Relaxed crystal structures

NiCo3S4 (R-3m), relaxed in r2SCAN+rVV10:
{"group": "R-3m", "cell": {"a": 3.382, "c": 34.868}, "sites": [["Ni", "3a", 0, 0, 0], ["Co", "3b", 0, 0, 0.5], ["Co", "6c", 0, 0, 0.0708], ["S", "6c", 0, 0, 0.1338], ["S", "6c", 0, 0, 0.3749]]}

NiCo3S4 (I-42m), relaxed in r2SCAN+rVV10:
{"group": "I-42m", "cell": {"a": 5.134, "c": 10.212}, "sites": [["Ni", "2a", 0, 0, 0], ["Co", "2b", 0, 0, 0.5], ["Co", "4d", 0, 0.5, 0.25], ["S", "8i", 0.2486, 0.2486, 0.1243]]}

NiCo3S4 (Cm), relaxed in r2SCAN+rVV10:
{"group": "Cm", "cell": {"a": 11.779, "b": 6.875, "c": 6.845, "beta": 124.73}, "sites": [["Ni", "4b", 0, 0.2488, 0], ["Co", "2a", 0.1325, 0, 0.6209], ["Co", "2a", 0.5018, 0, 0.7404], ["Co", "2a", 0.7482, 0, 0.492], ["Co", "2a", 0.7521, 0, 0.9979], ["Co", "4b", 0.2541, 0.2474, 0.2455], ["S", "2a", 0.3647, 0, 0.8502], ["S", "2a", 0.3782, 0, 0.37], ["S", "2a", 0.8709, 0, 0.8625], ["S", "2a", 0.8898, 0, 0.3826], ["S", "4b", 0.1297, 0.2385, 0.8591], ["S", "4b", 0.133, 0.235, 0.3875]]}

NiCo3S4 (P-42m), relaxed in r2SCAN+rVV10:
{"group": "P-42m", "cell": {"a": 5.143, "c": 4.893}, "sites": [["Ni", "1a", 0, 0, 0], ["Co", "1d", 0.5, 0.5, 0], ["Co", "2e", 0.5, 0, 0], ["S", "4n", 0.2547, 0.2547, 0.251]]}

NiCo3S4 (R-3m), relaxed in r2SCAN+rVV10:
{"group": "R-3m", "cell": {"a": 7.096, "c": 17.724}, "sites": [["Ni", "6c", 0, 0, 0.1261], ["Co", "18h", 0.1634, 0.8366, 0.709], ["S", "6c", 0, 0, 0.248], ["S", "18h", 0.1652, 0.8348, 0.079]]}

NiCo3S4 (P-3m1), relaxed in r2SCAN+rVV10:
{"group": "P-3m1", "cell": {"a": 6.77, "c": 16.613}, "sites": [["Co", "3e", 0.5, 0, 0], ["Co", "1b", 0, 0, 0.5], ["Co", "2d", "1/3", "2/3", 0.1673], ["Ni", "2c", 0, 0, 0.1056], ["Ni", "2d", "1/3", "2/3", 0.8043], ["Ni", "2d", "1/3", "2/3", 0.5391], ["Co", "6i", 0.1621, 0.8379, 0.7147], ["Co", "6i", 0.4994, 0.5006, 0.6278], ["S", "6i", 0.1828, 0.8172, 0.0772], ["S", "2d", "1/3", "2/3", 0.933], ["S", "2c", 0, 0, 0.2341], ["S", "2d", "1/3", "2/3", 0.4123], ["S", "6i", 0.5088, 0.4912, 0.7577], ["S", "6i", 0.1558, 0.8442, 0.5832]]}

NiCo3S4 (R3m), relaxed in r2SCAN+rVV10:
{"group": "R3m", "cell": {"a": 9.439, "c": 12.195}, "sites": [["Ni", "9b", 0.9135, 0.0865, 0.119], ["Co", "9b", 0.9127, 0.0873, 0.3688], ["Co", "9b", 0.9124, 0.0876, 0.6162], ["Co", "9b", 0.9126, 0.0874, 0.8675], ["S", "9b", 0.1133, 0.8867, -0.0029], ["S", "9b", 0.1131, 0.8869, 0.2543], ["S", "9b", 0.1141, 0.8859, 0.5027], ["S", "9b", 0.1121, 0.8879, 0.7503]]}

NiCo3S4 (P-3m1), relaxed in r2SCAN+rVV10:
{"group": "P-3m1", "cell": {"a": 3.432, "c": 10.361}, "sites": [["Ni", "1a", 0, 0, 0], ["Co", "1b", 0, 0, 0.5], ["Co", "2c", 0, 0, 0.2546], ["S", "2d", "1/3", "2/3", 0.1322], ["S", "2d", "1/3", "2/3", 0.6213]]}

NiCo3S4 (R3m), relaxed in r2SCAN+rVV10:
{"group": "R3m", "cell": {"a": 3.478, "c": 33.633}, "sites": [["Co", "3a", 0, 0, 0], ["Co", "3a", 0, 0, 0.4301], ["Ni", "3a", 0, 0, 0.8096], ["Co", "3a", 0, 0, 0.5673], ["S", "3a", 0, 0, 0.3661], ["S", "3a", 0, 0, 0.1159], ["S", "3a", 0, 0, 0.8748], ["S", "3a", 0, 0, 0.6335]]}

NiCo3S4 (Pmn21), relaxed in r2SCAN+rVV10:
{"group": "Pmn2_1", "cell": {"a": 7.171, "b": 6.243, "c": 6.177}, "sites": [["Ni", "2a", 0, 0.8302, 0.005], ["Co", "2a", 0, 0.1707, 0.4862], ["Co", "4b", 0.2453, 0.3324, -0.0103], ["S", "2a", 0, 0.8319, 0.3668], ["S", "2a", 0, 0.1569, 0.8529], ["S", "4b", 0.2552, 0.3332, 0.3548]]}

NiCo3S4 (C2/m), relaxed in r2SCAN+rVV10:
{"group": "C2/m", "cell": {"a": 11.763, "b": 6.79, "c": 16.587, "beta": 90.09}, "sites": [["Ni", "4i", 0.4996, 0, 0.8973], ["Ni", "8j", 0.08, 0.2608, 0.7144], ["Co", "2a", 0, 0, 0], ["Co", "2d", 0, 0.5, 0.5], ["Co", "4e", 0.25, 0.25, 0], ["Co", "4i", 0.0009, 0, 0.6281], ["Co", "4i", 0.1657, 0, 0.1669], ["Co", "4i", 0.1662, 0, 0.8007], ["Co", "4i", 0.1671, 0, 0.5387], ["Co", "4i", 0.3371, 0, 0.7143], ["Co", "8j", 0.2491, 0.2488, 0.6285], ["S", "4i", 0.0092, 0, 0.2413], ["S", "4i", 0.1664, 0, 0.9305], ["S", "4i", 0.1674, 0, 0.4129], ["S", "4i", 0.3166, 0, 0.0764], ["S", "4i", 0.3418, 0, 0.5816], ["S", "4i", 0.4958, 0, 0.7688], ["S", "8j", 0.0799, 0.2609, 0.579], ["S", "8j", 0.0916, 0.2251, 0.0758], ["S", "8j", 0.2433, 0.2381, 0.2411]]}

Ni3Co6S8 (R3m), relaxed in r2SCAN+rVV10:
{"group": "R3m", "cell": {"a": 6.915, "c": 17.019}, "sites": [["Ni", "9b", 0.1639, 0.8361, 0], ["Co", "3a", 0, 0, 0.1665], ["Co", "3a", 0, 0, 0.4176], ["Co", "3a", 0, 0, 0.7902], ["Co", "9b", 0.1669, 0.8331, 0.2502], ["S", "3a", 0, 0, 0.0446], ["S", "3a", 0, 0, 0.542], ["S", "9b", 0.1609, 0.8391, 0.8698], ["S", "9b", 0.1747, 0.8253, 0.3785]]}

NiCo3S4 (P1), relaxed in r2SCAN+rVV10:
{"group": "P1", "cell": {"a": 5.942, "b": 6.283, "c": 9.312, "alpha": 80.55, "beta": 80.01, "gamma": 74.75}, "sites": [["Ni", "1a", 0, 0, 0], ["Ni", "1a", 0.0123, 0.536, 0.9941], ["Ni", "1a", 0.604, 0.8245, 0.1127], ["Co", "1a", 0.0372, 0.6665, 0.2561], ["Co", "1a", 0.0436, 0.22, 0.2524], ["Co", "1a", 0.1507, 0.3268, 0.6172], ["Co", "1a", 0.1509, 0.8283, 0.6124], ["Co", "1a", 0.5367, 0.2001, 0.7425], ["Co", "1a", 0.5377, 0.7014, 0.7364], ["Co", "1a", 0.5364, 0.0159, 0.4856], ["Co", "1a", 0.5366, 0.5104, 0.4849], ["Co", "1a", 0.629, 0.3523, 0.1026], ["S", "1a", 0.1813, 0.1136, 0.4532], ["S", "1a", 0.1797, 0.6052, 0.4542], ["S", "1a", 0.2203, 0.9193, 0.1598], ["S", "1a", 0.2278, 0.0139, 0.7891], ["S", "1a", 0.2343, 0.5169, 0.7858], ["S", "1a", 0.2615, 0.4209, 0.1389], ["S", "1a", 0.6564, 0.116, 0.9556], ["S", "1a", 0.6694, 0.6168, 0.9423], ["S", "1a", 0.671, 0.7666, 0.3413], ["S", "1a", 0.6776, 0.2624, 0.3366], ["S", "1a", 0.7688, 0.4135, 0.6464], ["S", "1a", 0.7691, 0.9178, 0.6454]]}

CoS (P1), no spin, relaxed in r2SCAN+rVV10:
{"group": "P1", "cell": {"a": 5.952, "b": 6.227, "c": 9.285, "alpha": 80.49, "beta": 79.6, "gamma": 74.76}, "sites": [["Co", "1a", 0, 0, 0], ["Co", "1a", 0.0099, 0.6082, 0.9939], ["Co", "1a", 0.6014, 0.8524, 0.1101], ["Co", "1a", 0.0356, 0.7023, 0.2543], ["Co", "1a", 0.0432, 0.2578, 0.2466], ["Co", "1a", 0.1442, 0.3621, 0.6184], ["Co", "1a", 0.1462, 0.8642, 0.6121], ["Co", "1a", 0.529, 0.2349, 0.7453], ["Co", "1a", 0.5312, 0.7378, 0.7344], ["Co", "1a", 0.5325, 0.0522, 0.4834], ["Co", "1a", 0.5332, 0.5451, 0.484], ["Co", "1a", 0.6329, 0.3933, 0.1008], ["S", "1a", 0.179, 0.1497, 0.4501], ["S", "1a", 0.1774, 0.6409, 0.453], ["S", "1a", 0.2276, 0.9524, 0.1527], ["S", "1a", 0.2214, 0.0496, 0.7922], ["S", "1a", 0.2273, 0.5517, 0.7873], ["S", "1a", 0.2647, 0.4596, 0.1332], ["S", "1a", 0.6576, 0.1433, 0.9575], ["S", "1a", 0.6738, 0.6572, 0.9367], ["S", "1a", 0.6678, 0.8022, 0.3373], ["S", "1a", 0.6768, 0.2982, 0.3333], ["S", "1a", 0.7636, 0.448, 0.6456], ["S", "1a", 0.7635, 0.9546, 0.6429]]}

CoS (R3m), no spin, relaxed in r2SCAN+rVV10:
{"group": "R3m", "cell": {"a": 9.418, "c": 3.028}, "sites": [["Co", "9b", 0.9129, 0.0871, 0.46], ["S", "9b", 0.1136, 0.8864, -0.0028]]}
